Relaxed surfaces of CeThZr4N8 (Amm2)

Miller indices refer to the conventional cell with roughly a = 10.7 Å, b = 3.3 Å, c = 10.8 Å. A slab's termination, or an adsorbate's site, needn't be the most stable one. Unless it was free, the lattice is the bulk crystal's, which may come from another functional.

A (100) slab (2 Ce, 16 N, 2 Th and 8 Zr atoms), relaxed in r2SCAN:
28
Lattice="3.2677 0 0 0 10.7151 0 0 0 26.3302" pbc="T T F"
N 1.634 10.474 7.86
Ce 0 1.066 8.062
N 1.634 2.63 9.111
N 0 7.883 9.337
Zr 1.634 9.096 9.561
Zr 0 3.91 9.952
N 0 0.114 10.374
N 1.634 5.262 10.636
Zr 0 6.834 11.122
Zr 1.634 1.304 11.19
N 0 2.876 11.665
N 1.634 8.237 11.676
N 1.634 0.493 13.08
Th 1.634 4.168 13.179
Th 0 9.525 13.152
N 0 5.85 13.25
N 0 2.88 14.654
N 1.634 8.234 14.665
Zr 0 6.662 15.141
Zr 1.634 1.476 15.208
N 0 10.62 15.695
N 1.634 5.472 15.956
Zr 1.634 9.267 16.378
Zr 0 3.739 16.77
N 1.634 2.526 16.994
N 0 7.988 17.219
Ce 1.634 6.423 18.268
N 0 5.116 18.47

A (100) slab (1 Ce, 8 N, 1 Th and 4 Zr atoms), relaxed in r2SCAN with the first 6 atoms held:
14
Lattice="3.2677 0 0 1.6338 5.3575 0 0 0 24.8869" pbc="T T F"
N 1.634 5.355 10.493
Zr 1.634 1.421 11.188
N 3.268 2.869 11.683
N 1.634 0.5 13.165
Th 1.634 4.183 13.165
N 3.268 2.869 14.648
N 3.268 5.035 7.908
Ce 3.268 1.033 8.072
N 1.634 2.469 9.169
Zr 3.268 3.901 9.787
Zr 1.634 1.361 15.269
N 1.634 5.319 15.7
Zr 3.268 3.786 16.48
N 1.634 2.636 16.969

A (013) slab (5 Ce, 40 N, 5 Th and 20 Zr atoms), relaxed in r2SCAN with the first 24 atoms held:
70
Lattice="7.2614 0 0 0 10.7102 0 0 0 27.0684" pbc="T T F"
N 3.597 1.443 11.576
N 3.597 9.267 11.576
Ce 1.496 0 11.868
N 6.509 0 12.026
N 7.172 5.355 12.632
Th 4.834 5.355 12.707
N 2.761 3.873 13.025
N 2.761 6.838 13.025
Zr 0.59 3.378 13.253
Zr 0.59 7.332 13.253
N 5.698 2.683 13.498
N 5.698 8.027 13.498
Zr 3.527 1.941 13.726
Zr 3.527 8.769 13.726
N 1.392 1.443 13.987
N 1.392 9.267 13.987
Ce 6.551 0 14.279
N 4.303 0 14.437
N 4.966 5.355 15.043
Th 2.628 5.355 15.118
N 0.555 3.873 15.436
N 0.555 6.838 15.436
Zr 5.645 3.378 15.664
Zr 5.645 7.332 15.664
N 4.29 5.355 7.79
Th 2.064 5.355 7.943
N 7.168 3.845 8.368
N 7.168 6.865 8.368
Zr 4.936 3.45 8.551
Zr 4.936 7.261 8.551
N 2.805 2.834 8.761
N 2.805 7.876 8.761
Zr 0.613 2.025 9.04
Zr 0.613 8.685 9.04
N 5.717 1.488 9.237
N 5.717 9.222 9.237
Ce 3.837 0 9.357
N 1.592 0 9.456
N 2.112 5.355 10.196
Th 7.033 5.355 10.255
N 4.936 3.892 10.601
N 4.936 6.818 10.601
Zr 2.788 3.379 10.841
Zr 2.788 7.331 10.841
N 0.637 2.612 11.066
N 0.637 8.098 11.066
Zr 5.69 1.912 11.35
Zr 5.69 8.798 11.35
N 3.482 2.759 15.913
N 3.482 7.951 15.913
Zr 1.329 1.944 16.145
Zr 1.329 8.766 16.145
N 6.456 1.422 16.395
N 6.456 9.288 16.395
N 2.069 0 16.809
Ce 4.347 0 16.755
Th 0.27 5.355 17.635
N 2.637 5.355 17.577
N 5.687 3.823 17.769
N 5.687 6.887 17.769
Zr 3.476 3.31 17.964
Zr 3.476 7.4 17.964
N 1.356 2.565 18.201
N 1.356 8.145 18.201
Zr 6.433 1.876 18.427
Zr 6.433 8.834 18.427
N 4.281 1.468 18.583
N 4.281 9.242 18.583
Ce 2.072 0 19
N 7.234 0 19.223

A (113) slab (5 Ce, 40 N, 5 Th and 20 Zr atoms), relaxed in r2SCAN with the first 27 atoms held:
70
Lattice="7.2614 0 0 2.2057 10.9782 0 0 0 27.2557" pbc="T T F"
N 5.803 7.875 11.634
N 2.116 3.827 11.805
N 4.966 2.294 11.863
Th 7.039 3.81 11.878
Zr 2.795 1.761 11.977
Zr 5.733 0.256 12.123
N 0.642 1.03 12.063
Ce 3.701 9.219 12.236
N 5.803 10.691 12.268
N 8.715 9.184 12.389
N 4.966 5.186 12.514
Zr 2.795 5.619 12.845
N 7.904 6.243 13.237
Zr 5.733 6.917 13.622
N 3.597 7.345 13.986
N 2.761 1.765 14.215
Th 4.834 3.281 14.23
N 7.172 3.297 14.157
Zr 0.59 1.232 14.329
N 5.698 0.5 14.415
Zr 5.733 10.704 14.475
Ce 8.757 8.689 14.588
N 3.597 10.162 14.62
N 6.509 8.655 14.742
N 2.761 4.657 14.866
Zr 7.851 5.089 15.197
N 5.698 5.714 15.589
N 1.86 6.229 8.023
Zr 7.177 6.824 8.397
N 5.033 7.43 8.781
Zr 2.896 7.808 9.022
Th 2.077 4.292 9.412
N 7.904 8.392 9.391
N 4.316 4.276 9.517
N 7.144 2.748 9.661
N 2.788 1.557 9.827
Zr 4.98 2.3 9.753
Ce 5.952 9.759 9.838
Zr 0.644 0.837 9.922
N 5.735 0.242 10.024
N 3.673 9.722 9.966
N 7.159 5.718 10.141
Zr 4.983 6.067 10.445
N 2.851 6.8 10.866
Zr 7.892 7.469 11.346
Zr 3.507 6.389 15.956
N 1.375 6.801 16.366
N 4.944 2.781 16.546
Zr 5.667 0.755 16.649
N 0.527 1.234 16.68
Th 2.601 2.814 16.78
Zr 3.533 10.14 16.817
N 5.712 10.938 16.797
N 8.664 9.576 16.939
Ce 6.504 8.168 16.952
N 4.243 8.12 17.097
N 7.842 4.153 17.265
Zr 5.668 4.676 17.432
N 3.582 5.344 17.853
Zr 1.329 5.934 18.241
N 6.43 6.298 18.524
Zr 3.551 0.091 18.893
N 5.654 0.623 18.863
N 2.57 2.017 18.95
Zr 8.61 9.453 19.018
N 3.407 10.427 19.025
Th 0.447 1.63 19.134
N 6.477 9.104 19.103
Ce 4.314 7.425 19.186
N 2.189 7.527 19.447

A (011) slab (4 Ce, 32 N, 4 Th and 16 Zr atoms), relaxed in r2SCAN with the first 18 atoms held:
56
Lattice="5.6011 0 0 0 10.7102 0 0 0 27.8604" pbc="T T F"
Th 2.572 5.355 12.01
N 3.692 2.683 12.352
N 3.692 8.027 12.352
Ce 4.799 0 12.689
N 0.837 3.873 13.189
N 0.837 6.838 13.189
Zr 1.831 1.941 13.492
Zr 1.831 8.769 13.492
N 2.837 0 13.799
N 3.696 5.355 14.061
Zr 4.577 3.378 14.33
Zr 4.577 7.332 14.33
N 0.016 1.443 14.647
N 0.016 9.267 14.647
Th 1.618 5.355 15.136
N 2.739 2.683 15.477
N 2.739 8.027 15.477
Ce 3.845 0 15.815
N 0.101 5.355 7.706
Zr 0.725 3.378 8.356
Zr 0.725 7.333 8.356
N 1.609 1.514 8.573
N 1.609 9.196 8.573
Th 3.725 5.355 8.886
N 4.6 2.964 9.309
N 4.6 7.747 9.309
Ce 0.243 0 9.415
N 1.78 3.903 10.049
N 1.78 6.807 10.049
Zr 2.776 1.928 10.258
Zr 2.776 8.782 10.258
N 3.818 0 10.537
N 4.61 5.355 10.927
Zr 5.486 3.343 11.314
Zr 5.486 7.367 11.314
N 0.953 1.439 11.544
N 0.953 9.271 11.544
N 5.507 3.899 16.3
N 5.507 6.811 16.3
Zr 0.93 1.987 16.51
Zr 0.93 8.723 16.51
N 1.899 0 16.891
N 2.689 5.355 17.341
Zr 3.643 3.39 17.598
Zr 3.643 7.321 17.598
N 4.686 1.419 17.756
N 4.686 9.291 17.756
Th 0.592 5.355 18.447
N 1.822 2.426 18.488
N 1.822 8.284 18.488
Ce 2.712 0 18.877
N 4.794 3.763 19.307
N 4.794 6.948 19.307
Zr 0.125 1.936 19.458
Zr 0.125 8.774 19.458
N 0.903 0 20.093
